Crystal record: ZnCd2Al2Te6 (P1)

ZnCd2Al2Te6 was built from Zn3Al2Se6 (R3; itself a constructed crystal) by replacing 66.7% of the Zn by Cd in an ordered pattern, then replacing Se by Te.

How was it computed?
The geometry is from r2SCAN (500 eV cutoff). Single-point runs followed with the hybrid HSE06. Values from PBEsol follow a separate relaxation.

Computing times, on virtual CPUs of a shared AMD EPYC server
Method | k-points | One run
r2SCAN | 4×4×4 | 3.2 min on 1 CPU
PBEsol | 4×4×4 | 2 min on 1 CPU
r2SCAN+SOC | 4×4×4 | 3.4 min on 4 CPUs
HSE06 | 2×2×2 | 74 s on 1 CPU
HISS | 2×2×2 | 95 s on 1 CPU
One run is the wall time to compute the 11-atom cell from scratch, at fixed geometry with those k-points, plus any analysis of its bands, orbitals and charges, which differs between methods.

Spin-orbit coupling is left out of the properties listed below, though the crystal holds Te.

What does the calculation predict?
Property | r2SCAN | HSE06 | PBEsol
Band gap (eV) | 1.91 | 2.24 | 1.39
Formation energy (eV/atom) | −0.549 | n/a | −0.373
Volume per atom (Å³) | 33.11 | n/a | 31.90
Mean static permittivity | 9.9 | n/a | 10.9
Bulk modulus (GPa) | n/a | n/a | 30
Harmonic-mean electron mass (m_e) | 0.171 | n/a | 0.141

In r2SCAN the valence edge is mainly Te p.

What is known of its stability?
At 0 K, r2SCAN finds no imaginary vibration at the zone centre.

Where are the atoms?
The crystal is triclinic (P1). Its primitive cell in POSCAR format:
ZnCd2Al2Te6
1.0
3.868 2.2199 7.17
-3.8056 2.224 7.1353
0.0347 -4.4159 7.144
Al Cd Zn Te
2 2 1 6
Direct
0.8324 0.8412 0.8286
0.5028 0.4994 0.492
0.3076 0.6895 0.996
0.9954 0.3137 0.6995
0.6951 0.9887 0.3149
0.7061 0.7263 0.7003
0.3906 0.3586 0.3727
0.0412 0.0529 0.0817
0.2001 0.5427 0.8555
0.5523 0.8658 0.2058
0.8639 0.2089 0.5407